Relaxed surfaces of CoAl2O4 (Fd-3m)

Miller indices refer to the conventional cell with roughly a = 8.1 Å. A slab's termination, or an adsorbate's site, needn't be the most stable one. Unless it was free, the lattice is the bulk crystal's, which may come from another functional.

A (100) slab (24 Al, 12 Co and 48 O atoms), relaxed in r2SCAN+U:
84
Lattice="8.1074 0 0 0 8.1074 0 0 0 26.1811" pbc="T T F"
Co 6.392 1.72 7.615
O 2.242 0.216 7.916
O 4.061 1.822 7.876
O 6.289 4.051 7.877
O 7.896 5.87 7.914
O 0.109 2.145 8.097
O 1.89 3.843 8.136
O 4.269 6.221 8.136
O 5.967 8.002 8.097
Al 2.143 2.012 8.158
Al 0.045 4.091 8.177
Al 6.1 5.969 8.158
Al 4.021 8.067 8.177
Co 1.017 7.093 8.822
Co 4.967 3.145 9.018
O 1.928 2.136 9.992
O 0.138 3.903 10.01
Al 2.036 4.08 10.026
Al 4.033 6.076 10.025
O 5.977 6.184 9.992
O 4.21 7.974 10.01
O 8.011 0.101 10.146
O 6.206 1.907 10.103
Al 0.031 1.998 10.068
O 2.129 5.983 10.136
Al 6.114 8.081 10.069
O 3.921 4.191 10.199
Co 3.052 0.993 11.109
Co 7.115 5.057 11.11
O 6.212 0.128 11.96
O 7.984 1.901 11.958
O 2.146 4.185 11.964
O 3.928 5.966 11.962
Al 6.083 2.032 12.069
Al 4.048 4.067 12.094
Al 2.023 6.09 12.057
Al 0.015 8.099 12.068
O 4.183 2.153 12.193
O 5.96 3.93 12.201
O 0.123 6.204 12.207
O 1.906 7.986 12.207
Co 1.019 3.041 13.093
Co 5.067 7.095 13.093
O 5.96 2.153 13.986
O 4.183 3.929 13.993
O 1.906 6.203 13.979
O 0.124 7.986 13.979
Al 4.048 2.015 14.092
Al 6.083 4.05 14.116
Al 0.015 6.091 14.118
Al 2.023 8.1 14.129
O 3.928 0.116 14.224
O 2.146 1.898 14.223
O 7.984 4.181 14.228
O 6.211 5.954 14.227
Co 7.115 1.025 15.076
Co 3.051 5.089 15.076
O 3.921 1.891 15.987
O 8.01 5.981 16.04
O 2.128 0.099 16.051
Al 0.031 4.084 16.118
O 6.206 4.176 16.083
Al 6.114 6.108 16.117
Al 4.033 0.007 16.161
Al 2.036 2.003 16.16
O 0.138 2.18 16.176
O 1.928 3.947 16.194
O 4.21 6.216 16.176
O 5.977 8.006 16.195
Co 4.966 2.938 17.167
Co 1.017 7.096 17.364
Al 6.1 0.113 18.028
Al 0.045 1.992 18.01
O 1.89 2.24 18.05
Al 2.143 4.071 18.028
Al 4.021 6.123 18.009
O 0.109 3.937 18.089
O 5.967 6.187 18.089
O 4.269 7.968 18.05
O 7.896 0.213 18.273
O 6.289 2.032 18.309
O 4.061 4.26 18.31
O 2.242 5.867 18.27
Co 6.391 4.361 18.57

A (100) slab (12 Al, 6 Co and 24 O atoms, net moment 1.7 μB), relaxed in r2SCAN+U with the first 14 atoms held:
42
Lattice="5.7328 0 0 0 5.7328 0 0 0 25.2865" pbc="T T F"
Co 1.433 2.866 11.064
O 4.3 1.265 11.958
O 4.3 4.468 11.958
Al 0 0 12.077
Al 2.866 0 12.077
O 1.433 1.265 12.196
O 1.433 4.468 12.196
Co 4.3 2.866 13.091
O 0.168 0 13.985
O 2.698 0 13.985
Al 1.433 1.433 14.104
Al 1.433 4.3 14.104
O 0.168 2.866 14.223
O 2.698 2.866 14.223
Co 4.299 0 7.349
O 1.439 1.669 7.89
O 1.427 4.064 7.89
O 4.308 1.701 8.031
O 4.291 4.033 8.033
Al 0.08 2.863 8.139
Al 2.786 2.869 8.139
Co 1.433 0 8.873
O 3.06 2.867 9.961
O 5.54 2.866 9.961
O 3.031 0.001 10.129
Al 4.3 1.421 10.082
Al 4.299 4.312 10.082
O 5.568 5.732 10.129
Co 4.3 0 15.091
O 1.433 1.548 16.035
O 1.433 4.185 16.035
O 4.3 1.62 16.126
O 4.3 4.113 16.126
Al 0.021 2.866 16.163
Al 2.845 2.866 16.163
Co 1.433 0 17.352
Al 4.3 1.459 17.959
O 3.075 2.866 18.01
O 5.524 2.866 18.01
Al 4.3 4.274 17.959
O 3.098 0 18.131
O 5.502 0 18.131

A (311) slab (20 Al, 10 Co and 40 O atoms), relaxed in r2SCAN+U with the first 26 atoms held:
70
Lattice="5.7328 0 0 -2.8664 9.5067 0 0 0 26.2423" pbc="T T F"
O 0.168 3.406 10.892
O 2.698 3.406 10.892
Al 1.433 4.753 11.395
O 0.168 6.1 11.899
O 2.698 6.1 11.899
O 1.433 1.499 11.971
O 4.3 1.398 12.186
Co -1.433 9.075 12.312
Al 0 2.593 12.618
Al 2.866 2.593 12.618
Al 1.433 7.346 12.618
Co -1.433 5.618 12.923
O 1.433 3.788 13.049
O 4.3 3.686 13.265
O 0.168 8.592 13.336
O 2.698 8.592 13.336
Al 4.3 0.432 13.84
O -0.168 1.779 14.343
O 3.035 1.779 14.343
O 1.433 6.685 14.415
O -1.433 6.583 14.63
Co 1.433 4.753 14.756
Al 4.3 3.025 15.062
Al 0 7.778 15.062
Al 2.866 7.778 15.062
Co 1.433 1.296 15.368
O 3.057 5.629 6.891
O 4.298 0.633 7.117
O 1.424 0.6 7.335
Co 1.4 8.297 7.452
Al -0.047 1.636 7.844
Al 2.913 1.613 7.842
Al -1.666 6.547 7.904
Co 1.917 4.694 8.024
O 4.296 2.81 8.123
O -0.238 7.614 8.245
O 1.452 2.853 8.324
O 2.958 7.831 8.505
Al -1.456 9.118 8.945
O 0.177 0.925 9.533
O 2.693 0.872 9.517
O -1.461 5.797 9.536
O 1.435 5.699 9.679
Co 4.311 3.804 9.808
Al 1.435 2.167 10.226
Al -0.003 6.863 10.191
Al 2.85 6.931 10.252
Co 4.303 0.422 10.549
O -1.397 8.089 10.551
O 1.41 7.986 10.778
O 1.453 8.974 15.481
O -1.43 8.864 15.617
O -0.178 4.287 15.672
O 3.056 4.291 15.68
Al -1.483 5.564 16.329
O -0.19 6.927 16.773
O 3.041 7.004 16.834
O 4.355 2.353 16.85
O 1.344 2.227 17.083
Co 4.503 0.425 17.337
Al 0.049 3.563 17.355
Al -1.375 8.272 17.389
Co 1.414 6.368 17.722
Al 2.942 3.448 17.844
O -1.373 4.621 17.919
O 1.443 4.528 18.011
O -0.014 9.226 18.063
O -2.441 9.442 18.28
Al 1.812 1.1 18.482
O 2.749 2.329 19.2
